Relaxed point defects in Cu3Ni4 (R-3m)

Each is one defect in a periodic cell, named by the atoms that it adds and removes. Nearby atoms may have rearranged, and its site needn't be the most stable one. Unless it was free, the lattice is the bulk crystal's, which may come from another functional.

One Ni vacancy (Cu72Ni95, net moment 0.6 μB), relaxed in r2SCAN:
167
Lattice="0 8.603 0 7.4504 -12.9046 0 0 -1.4338 -28.5301" pbc="T T T"
Cu 6.209 -9.319 -26.438
Cu 4.967 -7.168 -26.438
Cu 3.725 -5.017 -26.437
Cu 6.209 -5.017 -26.438
Cu 2.483 -2.866 -26.438
Cu 4.967 -2.866 -26.437
Cu 1.242 -0.715 -26.438
Cu 3.725 -0.715 -26.437
Cu 0 1.435 -26.437
Cu 2.484 1.435 -26.437
Cu 1.242 3.586 -26.438
Cu 0 5.737 -26.438
Ni 6.209 -10.753 -24.38
Ni 4.967 -8.602 -24.379
Ni 3.725 -6.451 -24.379
Ni 6.209 -6.451 -24.38
Ni 2.483 -4.301 -24.379
Ni 4.967 -4.301 -24.38
Ni 1.242 -2.15 -24.38
Ni 3.725 -2.15 -24.379
Ni 0 0.001 -24.379
Ni 2.484 0.001 -24.38
Ni 1.242 2.151 -24.38
Ni 0 4.302 -24.38
Ni 6.209 -7.885 -22.391
Ni 4.967 -5.735 -22.392
Ni 3.725 -3.584 -22.391
Ni 6.209 -3.584 -22.392
Ni 2.483 -1.433 -22.392
Ni 4.967 -1.433 -22.392
Ni 1.242 0.717 -22.392
Ni 3.725 0.718 -22.391
Ni 0 2.869 -22.392
Ni 2.484 2.868 -22.392
Ni 1.242 5.019 -22.391
Ni 0 7.17 -22.39
Ni 6.209 -9.32 -20.398
Ni 4.968 -7.169 -20.398
Ni 3.725 -5.019 -20.398
Ni 6.208 -5.018 -20.397
Ni 2.483 -2.867 -20.398
Ni 4.967 -2.868 -20.398
Ni 1.242 -0.717 -20.397
Ni 3.725 -0.717 -20.398
Ni 0 1.433 -20.398
Ni 2.484 1.434 -20.398
Ni 1.242 3.584 -20.398
Ni 0 5.735 -20.397
Ni 6.209 -10.755 -18.411
Ni 4.968 -8.603 -18.41
Ni 3.726 -6.452 -18.411
Ni 6.209 -6.452 -18.407
Ni 2.483 -4.301 -18.41
Ni 4.967 -4.302 -18.41
Ni 1.241 -2.151 -18.407
Ni 3.725 -2.151 -18.411
Ni 0 -0.001 -18.407
Ni 2.484 0 -18.41
Ni 1.242 2.149 -18.411
Ni 0 4.301 -18.41
Cu 4.968 -5.735 -16.35
Cu 3.723 -3.585 -16.355
Cu 6.208 -3.587 -16.35
Cu 2.483 -1.434 -16.35
Cu 4.967 -1.435 -16.357
Cu 1.243 0.714 -16.35
Cu 3.727 0.717 -16.355
Cu 0 2.864 -16.355
Cu 2.483 2.866 -16.357
Cu 6.21 -7.887 -16.35
Cu 1.24 5.017 -16.35
Cu 0 7.168 -16.343
Cu 6.211 -9.324 -14.26
Cu 4.971 -7.167 -14.258
Cu 3.723 -5.015 -14.26
Cu 2.479 -2.866 -14.258
Cu 4.963 -2.868 -14.26
Cu 3.727 -0.714 -14.26
Cu 0 1.429 -14.258
Cu 2.487 1.434 -14.26
Cu 1.24 3.581 -14.26
Cu 6.21 -5.019 -14.243
Cu 1.241 -0.718 -14.243
Cu 0 5.736 -14.243
Cu 6.21 -10.758 -12.169
Cu 4.971 -8.598 -12.168
Cu 3.73 -6.449 -12.169
Cu 2.479 -4.297 -12.168
Cu 4.972 -4.303 -12.158
Cu 3.72 -2.148 -12.169
Cu 2.479 -0.002 -12.158
Cu 1.241 2.146 -12.169
Cu 0 4.308 -12.158
Cu 6.221 -6.444 -12.131
Cu 1.229 -2.142 -12.131
Cu 0 -0.014 -12.131
Ni 6.216 -7.871 -10.11
Ni 4.983 -5.736 -10.111
Ni 3.725 -3.585 -10.116
Ni 6.218 -3.598 -10.111
Ni 2.468 -1.435 -10.111
Ni 4.967 -1.434 -10.118
Ni 1.233 0.704 -10.111
Ni 3.725 0.717 -10.116
Ni 0 2.868 -10.116
Ni 2.483 2.868 -10.118
Ni 1.235 5.033 -10.11
Ni 6.224 -5.028 -8.159
Ni 1.226 -0.726 -8.159
Ni 0 5.752 -8.158
Ni 6.211 -9.318 -8.134
Ni 4.974 -7.166 -8.143
Ni 3.729 -5.019 -8.134
Ni 2.477 -2.864 -8.143
Ni 4.969 -2.871 -8.134
Ni 3.722 -0.717 -8.134
Ni 0 1.425 -8.143
Ni 2.482 1.431 -8.134
Ni 1.24 3.587 -8.134
Ni 6.21 -6.452 -6.152
Ni 1.24 -2.15 -6.152
Ni 0 -0.003 -6.152
Ni 6.21 -10.756 -6.146
Ni 4.968 -8.602 -6.146
Ni 3.727 -6.453 -6.146
Ni 2.482 -4.301 -6.146
Ni 4.971 -4.304 -6.147
Ni 3.724 -2.151 -6.146
Ni 2.479 -0.003 -6.147
Ni 1.241 2.149 -6.146
Ni 0 4.306 -6.147
Ni 6.208 -7.886 -4.158
Ni 4.967 -5.737 -4.158
Ni 3.728 -3.587 -4.163
Ni 6.21 -3.585 -4.158
Ni 2.483 -1.436 -4.158
Ni 4.967 -1.435 -4.159
Ni 1.241 0.716 -4.158
Ni 3.722 0.714 -4.163
Ni 0 2.871 -4.163
Ni 2.483 2.867 -4.159
Ni 1.242 5.019 -4.158
Ni 0 7.168 -4.164
Cu 6.209 -9.321 -2.102
Cu 4.966 -7.171 -2.102
Cu 3.725 -5.019 -2.102
Cu 6.209 -5.02 -2.103
Cu 2.484 -2.869 -2.102
Cu 4.967 -2.868 -2.102
Cu 1.241 -0.718 -2.103
Cu 3.725 -0.718 -2.102
Cu 0 1.434 -2.103
Cu 2.484 1.433 -2.102
Cu 1.242 3.584 -2.102
Cu 0 5.735 -2.102
Cu 6.209 -10.753 -0.005
Cu 4.967 -8.603 -0.005
Cu 3.725 -6.452 -0.004
Cu 6.209 -6.452 -0.005
Cu 2.484 -4.301 -0.005
Cu 4.967 -4.301 -0.005
Cu 1.242 -2.15 -0.005
Cu 3.725 -2.15 -0.004
Cu 0 0.001 -0.006
Cu 2.484 0 -0.005
Cu 1.242 2.151 -0.005
Cu 0 4.302 -0.005

One Cu vacancy (Cu71Ni96), relaxed in r2SCAN:
167
Lattice="0 8.603 0 7.4504 -12.9046 0 0 -1.4338 -28.5301" pbc="T T T"
Cu 6.22 -5.023 -26.457
Cu 1.231 -0.722 -26.457
Cu 0 5.75 -26.458
Cu 6.209 -9.31 -26.443
Cu 4.969 -7.166 -26.446
Cu 3.732 -5.021 -26.442
Cu 2.481 -2.865 -26.446
Cu 4.974 -2.87 -26.443
Cu 3.718 -0.719 -26.442
Cu 0 1.433 -26.446
Cu 2.476 1.431 -26.443
Cu 1.242 3.595 -26.443
Ni 6.21 -10.75 -24.388
Ni 4.964 -8.603 -24.388
Ni 3.724 -6.454 -24.388
Ni 6.209 -6.451 -24.396
Ni 2.486 -4.301 -24.388
Ni 4.968 -4.301 -24.386
Ni 3.727 -2.152 -24.388
Ni 1.241 -2.15 -24.396
Ni 0 0 -24.396
Ni 2.483 0 -24.386
Ni 1.241 2.154 -24.388
Ni 0 4.303 -24.386
Ni 6.208 -7.884 -22.403
Ni 4.968 -5.736 -22.403
Ni 3.726 -3.585 -22.401
Ni 6.21 -3.584 -22.403
Ni 2.483 -1.434 -22.403
Ni 4.967 -1.433 -22.399
Ni 1.241 0.717 -22.403
Ni 3.724 0.717 -22.401
Ni 0 2.869 -22.401
Ni 2.483 2.868 -22.399
Ni 1.242 5.02 -22.403
Ni 0 7.17 -22.404
Ni 6.209 -9.32 -20.408
Ni 4.966 -7.17 -20.41
Ni 3.725 -5.019 -20.408
Ni 6.209 -5.019 -20.41
Ni 2.484 -2.868 -20.41
Ni 4.967 -2.868 -20.408
Ni 1.242 -0.717 -20.41
Ni 3.725 -0.718 -20.408
Ni 0 1.434 -20.41
Ni 2.483 1.433 -20.408
Ni 1.242 3.584 -20.408
Ni 0 5.735 -20.409
Ni 6.209 -10.754 -18.421
Ni 4.967 -8.604 -18.421
Ni 3.725 -6.453 -18.421
Ni 6.209 -6.453 -18.422
Ni 2.484 -4.302 -18.421
Ni 4.967 -4.302 -18.421
Ni 1.242 -2.151 -18.422
Ni 3.725 -2.151 -18.421
Ni 0 -0.001 -18.422
Ni 2.483 -0.001 -18.421
Ni 1.242 2.15 -18.421
Ni 0 4.301 -18.421
Cu 6.209 -7.887 -16.365
Cu 4.967 -5.737 -16.364
Cu 3.725 -3.586 -16.364
Cu 6.209 -3.586 -16.364
Cu 2.483 -1.435 -16.364
Cu 4.967 -1.435 -16.364
Cu 1.242 0.716 -16.364
Cu 3.725 0.715 -16.364
Cu 0 2.866 -16.364
Cu 2.484 2.866 -16.364
Cu 1.242 5.017 -16.365
Cu 0 7.168 -16.365
Cu 6.208 -9.32 -14.265
Cu 4.967 -7.169 -14.265
Cu 3.725 -5.018 -14.265
Cu 6.209 -5.018 -14.265
Cu 2.483 -2.868 -14.265
Cu 4.967 -2.868 -14.265
Cu 1.242 -0.717 -14.265
Cu 3.725 -0.717 -14.265
Cu 0 1.434 -14.265
Cu 2.483 1.434 -14.265
Cu 1.242 3.585 -14.265
Cu 0 5.735 -14.265
Cu 6.209 -10.753 -12.165
Cu 4.967 -8.602 -12.166
Cu 3.725 -6.451 -12.166
Cu 6.209 -6.451 -12.166
Cu 2.484 -4.3 -12.166
Cu 4.967 -4.3 -12.166
Cu 1.242 -2.149 -12.166
Cu 3.725 -2.149 -12.166
Cu 0 0.001 -12.165
Cu 2.483 0.001 -12.166
Cu 1.242 2.152 -12.165
Cu 0 4.303 -12.166
Ni 6.209 -7.886 -10.109
Ni 4.967 -5.735 -10.109
Ni 3.725 -3.584 -10.109
Ni 6.209 -3.584 -10.108
Ni 2.483 -1.433 -10.109
Ni 4.967 -1.433 -10.109
Ni 1.242 0.718 -10.108
Ni 3.725 0.718 -10.109
Ni 0 2.868 -10.109
Ni 2.484 2.868 -10.109
Ni 1.242 5.019 -10.109
Ni 0 7.17 -10.108
Ni 6.209 -9.32 -8.122
Ni 4.967 -7.169 -8.122
Ni 3.725 -5.018 -8.122
Ni 6.209 -5.018 -8.121
Ni 2.483 -2.867 -8.122
Ni 4.966 -2.867 -8.12
Ni 1.242 -0.716 -8.121
Ni 3.725 -0.716 -8.122
Ni 0 1.434 -8.121
Ni 2.484 1.435 -8.12
Ni 1.242 3.585 -8.122
Ni 0 5.735 -8.12
Ni 6.208 -10.756 -6.127
Ni 4.967 -8.604 -6.131
Ni 3.726 -6.452 -6.129
Ni 6.21 -6.453 -6.127
Ni 2.483 -4.302 -6.131
Ni 4.968 -4.301 -6.127
Ni 1.241 -2.151 -6.127
Ni 3.724 -2.151 -6.129
Ni 0 -0.001 -6.126
Ni 2.483 0 -6.127
Ni 1.242 2.149 -6.127
Ni 0 4.3 -6.129
Ni 6.21 -7.889 -4.143
Ni 4.968 -5.736 -4.144
Ni 3.723 -3.583 -4.142
Ni 6.209 -3.586 -4.134
Ni 2.483 -1.434 -4.144
Ni 4.964 -1.434 -4.143
Ni 1.241 0.716 -4.134
Ni 3.727 0.718 -4.142
Ni 0 2.866 -4.144
Ni 2.486 2.867 -4.143
Ni 1.241 5.015 -4.143
Ni 0 7.169 -4.134
Cu 6.209 -9.33 -2.087
Cu 4.974 -7.167 -2.087
Cu 3.732 -5.016 -2.087
Cu 6.22 -5.014 -2.073
Cu 2.476 -2.865 -2.087
Cu 4.969 -2.871 -2.084
Cu 1.231 -0.712 -2.073
Cu 3.718 -0.714 -2.087
Cu 0 1.419 -2.073
Cu 2.481 1.431 -2.084
Cu 1.242 3.575 -2.087
Cu 0 5.736 -2.085
Cu 6.226 -10.784 0
Cu 4.967 -8.603 0
Cu 3.725 -6.452 0
Cu 6.226 -6.423 0
Cu 2.483 -4.301 0
Cu 5.002 -4.302 0
Cu 3.725 -2.151 0
Cu 1.224 -2.121 0
Cu 2.449 0 0
Cu 1.224 2.121 0
Cu 0 4.302 0
